Relaxed structures: Fd-3m ZnGa2O4(110) on R-3m LiCoO2(10-14)

1 cell of ZnGa2O4(110) on 3 of LiCoO2(10-14), with [1-10] along [20-2-1]; the film is strained by +1.0% and −4.1% in the plane and +0.8% along its normal. The learned potential PET-MAD placed the film on the substrate, for up to three pairs of terminations. DFT then relaxed up to 6 Å on each side of the interface, with the rest of the substrate held and the rest of the film rigid, and the same atoms of each slab alone.

The interface (27 Co, 28 Ga, 27 Li, 110 O and 14 Zn atoms), relaxed in r2SCAN+rVV10:
206
Lattice="0 5.641 0 -8.4092 0 0 0 0 51.84" pbc="T T F"
Li -8.408 0.209 6.518
Li -5.605 0.209 6.518
Li -2.802 0.209 6.518
O -7.006 1.705 6.519
O -4.203 1.705 6.519
O -1.399 1.705 6.519
Co -8.408 2.945 6.623
Co -5.605 2.945 6.623
Co -2.802 2.945 6.623
O -7.006 4.269 6.637
O -4.203 4.269 6.637
O -1.4 4.269 6.637
O -5.606 3.083 8.449
O -2.803 3.083 8.449
O 0 3.083 8.449
Li -7.01 1.497 8.526
Li -4.207 1.497 8.526
Li -1.404 1.497 8.526
Co -7.008 4.366 8.556
Co -4.205 4.366 8.556
Co -1.401 4.366 8.556
O -5.606 0.011 8.652
O -2.803 0.011 8.652
O 0.001 0.011 8.652
O -7.008 4.445 10.483
O -4.205 4.445 10.483
O -1.401 4.445 10.483
Co -5.606 0.104 10.56
Co -2.803 0.104 10.56
Co 0 0.104 10.56
O -7.008 1.405 10.637
O -4.205 1.405 10.637
O -1.401 1.405 10.637
Li -5.606 2.925 10.56
Li -2.803 2.925 10.56
Li 0 2.925 10.56
O -5.606 0.197 12.471
O -2.803 0.197 12.471
O 0 0.197 12.471
Co -7.008 1.497 12.548
Co -4.205 1.497 12.548
Co -1.401 1.497 12.548
Li -7.008 4.318 12.548
Li -4.205 4.318 12.548
Li -1.401 4.318 12.548
O -5.606 2.798 12.625
O -2.803 2.798 12.625
O 0 2.798 12.625
Li -5.606 0.07 14.536
Li -2.803 0.07 14.536
Li 0 0.07 14.536
O -7.008 1.59 14.459
O -4.205 1.59 14.459
O -1.401 1.59 14.459
Co -5.606 2.89 14.536
Co -2.803 2.89 14.536
Co 0 2.89 14.536
O -7.008 4.191 14.613
O -4.205 4.191 14.613
O -1.401 4.191 14.613
O -5.606 2.983 16.448
O -2.803 2.983 16.448
O 0 2.983 16.448
Li -7.008 1.462 16.524
Li -4.205 1.462 16.524
Li -1.401 1.462 16.524
Co -7.008 4.283 16.524
Co -4.205 4.283 16.524
Co -1.401 4.283 16.524
O -5.606 5.584 16.601
O -2.803 5.584 16.601
O 0 5.584 16.601
O -7.005 4.367 18.432
O -4.205 4.361 18.438
O -1.402 4.366 18.433
Co -5.601 0.023 18.519
Co -2.806 0.02 18.52
Co -0.001 0.026 18.507
Li -5.601 2.831 18.504
Li -2.802 2.831 18.518
Li -0.005 2.837 18.48
O -7 1.323 18.593
O -4.202 1.323 18.627
O -1.41 1.321 18.581
O -5.6 0.096 20.428
O -2.806 0.088 20.434
O -0.001 0.11 20.395
Co -7.006 1.392 20.508
Co -1.399 1.387 20.499
Li -7.017 4.247 20.481
Li -4.19 4.178 20.506
Li -1.41 4.224 20.546
Co -4.206 1.391 20.561
O -0.004 2.665 20.584
O -5.582 2.682 20.662
O -2.817 2.689 20.658
O -1.352 1.426 22.372
O -7.028 1.49 22.401
Co 0 2.806 22.417
O -7.058 4.094 22.391
Li -5.658 5.565 22.422
O -4.234 1.434 22.498
Co -5.715 2.811 22.546
Li -2.749 5.512 22.451
Co -2.716 2.68 22.569
O -1.389 4.016 22.562
Li -0.022 5.517 22.627
O -4.17 4.02 22.816
O -2.527 2.417 24.501
O -6.118 3.12 24.524
Ga -4.174 3.281 24.578
Zn -1.125 3.182 25.639
Zn -3.156 0.65 25.781
O -8.278 1.735 25.84
O -8.33 4.679 25.773
O -4.367 4.686 25.81
Ga -6.483 4.534 25.869
Ga -6.452 1.891 25.986
O -4.522 1.931 26.018
O -6.48 0.358 27.107
Ga -0.123 0.383 27.141
O -6.235 3.291 27.288
O -2.059 0.434 27.353
Ga -4.257 3.291 27.369
O -2.289 3.259 27.382
Zn -5.367 0.443 28.746
O -0.174 1.706 28.743
Ga -2.135 1.848 28.746
Ga -2.142 4.663 28.748
O -0.187 4.787 28.738
O -4.143 1.946 28.799
Zn -7.449 3.25 28.823
O -4.139 4.586 28.786
O -2.038 0.434 30.111
O -2.274 3.256 30.111
Ga -0.054 0.436 30.234
Ga -4.258 3.255 30.232
O -6.478 0.435 30.354
O -6.243 3.255 30.354
Zn -3.163 0.438 31.716
O -8.351 1.735 31.716
Ga -6.361 1.844 31.716
O -4.37 1.956 31.716
Zn -1.15 3.253 31.716
O -4.367 4.558 31.715
Ga -6.361 4.666 31.716
O -8.355 4.772 31.715
O -6.479 0.436 33.077
O -6.243 3.254 33.077
Ga -0.054 0.435 33.198
Ga -4.259 3.256 33.2
O -2.039 0.435 33.32
O -2.273 3.255 33.32
Zn -5.354 0.432 34.682
O -0.162 1.738 34.681
Ga -2.156 1.845 34.682
O -4.15 1.952 34.681
Zn -7.367 3.258 34.682
O -4.146 4.555 34.682
Ga -2.156 4.665 34.682
O -0.166 4.776 34.682
O -2.038 0.434 36.043
O -2.274 3.256 36.044
Ga -0.054 0.436 36.166
Ga -4.258 3.255 36.164
O -6.478 0.435 36.286
O -6.243 3.255 36.286
Zn -3.163 0.438 37.648
O -8.351 1.735 37.648
Ga -6.361 1.844 37.648
O -4.37 1.956 37.648
Zn -1.15 3.253 37.648
O -4.367 4.558 37.647
Ga -6.361 4.666 37.648
O -8.355 4.772 37.647
O -6.479 0.436 39.01
O -6.243 3.254 39.009
Ga -0.054 0.435 39.13
Ga -4.259 3.256 39.132
O -2.039 0.435 39.252
O -2.273 3.255 39.252
Zn -5.392 0.434 40.617
O -0.168 1.713 40.62
O -4.143 1.926 40.586
Ga -2.12 1.862 40.608
Zn -7.443 3.255 40.555
O -4.143 4.583 40.586
Ga -2.121 4.649 40.609
O -0.168 4.798 40.621
O -2.028 0.435 41.966
Ga -4.261 3.254 42.005
O -2.307 3.256 41.989
O -6.215 3.254 42.084
Ga -0.102 0.436 42.24
O -6.461 0.437 42.301
Zn -3.333 0.432 43.267
O -8.318 1.807 43.549
O -4.467 1.894 43.501
Ga -6.486 1.954 43.48
Ga -6.487 4.557 43.477
O -4.472 4.614 43.496
O -8.317 4.706 43.548
Zn -1.171 3.256 43.884
Ga -4.204 3.258 44.832
O -6.102 3.254 44.902
O -2.507 3.268 45.249

The strained slab of Fd-3m ZnGa2O4(110) alone (28 Ga, 56 O and 14 Zn atoms), relaxed in r2SCAN+rVV10:
98
Lattice="0 5.641 0 -8.4092 0 0 0 0 34.56" pbc="T T F"
O -2.5 3.092 6.714
O -6.091 3.088 7.055
Ga -4.195 3.088 7.128
Zn -1.177 3.088 8.088
O -8.313 1.644 8.425
O -8.313 4.533 8.425
O -4.451 1.732 8.462
Ga -6.48 1.788 8.479
Ga -6.48 4.388 8.48
O -4.452 4.444 8.463
Zn -3.324 0.267 8.697
O -6.451 0.268 9.657
Ga -0.09 0.268 9.724
O -6.206 3.088 9.871
O -2.019 0.267 9.999
Ga -4.251 3.088 9.954
O -2.294 3.088 9.974
Zn -5.381 0.267 11.341
O -0.157 1.548 11.343
O -0.157 4.629 11.343
Ga -2.111 1.693 11.354
O -4.133 1.761 11.374
Zn -7.425 3.089 11.401
O -4.133 4.414 11.374
Ga -2.111 4.482 11.354
O -2.028 0.266 12.709
O -2.264 3.088 12.709
Ga -0.044 0.268 12.831
Ga -4.248 3.088 12.83
O -6.468 0.267 12.952
O -6.233 3.088 12.952
Zn -3.152 0.27 14.313
O -8.34 1.567 14.313
Ga -6.35 1.677 14.313
O -4.36 1.788 14.314
Zn -1.139 3.086 14.313
O -4.356 4.391 14.312
Ga -6.35 4.498 14.314
O -8.344 4.605 14.312
O -6.468 0.268 15.675
O -6.232 3.087 15.675
Ga -0.043 0.267 15.796
Ga -4.248 3.089 15.797
O -2.028 0.267 15.918
O -2.263 3.088 15.918
Zn -5.344 0.265 17.28
O -0.152 1.57 17.278
Ga -2.146 1.677 17.28
O -4.14 1.784 17.279
Zn -7.357 3.091 17.279
O -4.136 4.388 17.279
Ga -2.146 4.497 17.28
O -0.155 4.609 17.28
O -2.028 0.266 18.641
O -2.264 3.088 18.641
Ga -0.044 0.268 18.763
Ga -4.248 3.088 18.762
O -6.468 0.267 18.884
O -6.233 3.088 18.884
Zn -3.152 0.27 20.245
O -8.34 1.567 20.246
Ga -6.35 1.677 20.246
O -4.36 1.788 20.246
Zn -1.139 3.086 20.246
O -4.356 4.391 20.244
Ga -6.35 4.498 20.246
O -8.344 4.605 20.245
O -6.468 0.268 21.607
O -6.232 3.087 21.607
Ga -0.043 0.267 21.728
Ga -4.248 3.089 21.73
O -2.028 0.267 21.85
O -2.263 3.088 21.85
Zn -5.382 0.267 23.215
O -0.158 1.545 23.218
Ga -2.11 1.694 23.206
O -4.132 1.759 23.184
Zn -7.432 3.088 23.153
O -4.132 4.416 23.184
Ga -2.111 4.481 23.206
O -0.157 4.631 23.219
O -2.017 0.267 24.564
Ga -4.25 3.087 24.603
O -2.297 3.088 24.587
O -6.205 3.086 24.681
Ga -0.091 0.269 24.838
O -6.451 0.269 24.899
Zn -3.322 0.264 25.865
O -8.307 1.64 26.146
O -4.456 1.727 26.099
Ga -6.476 1.786 26.077
Ga -6.476 4.389 26.075
O -4.462 4.447 26.094
O -8.307 4.538 26.146
Zn -1.161 3.088 26.482
Ga -4.193 3.09 27.43
O -6.091 3.086 27.5
O -2.497 3.101 27.847
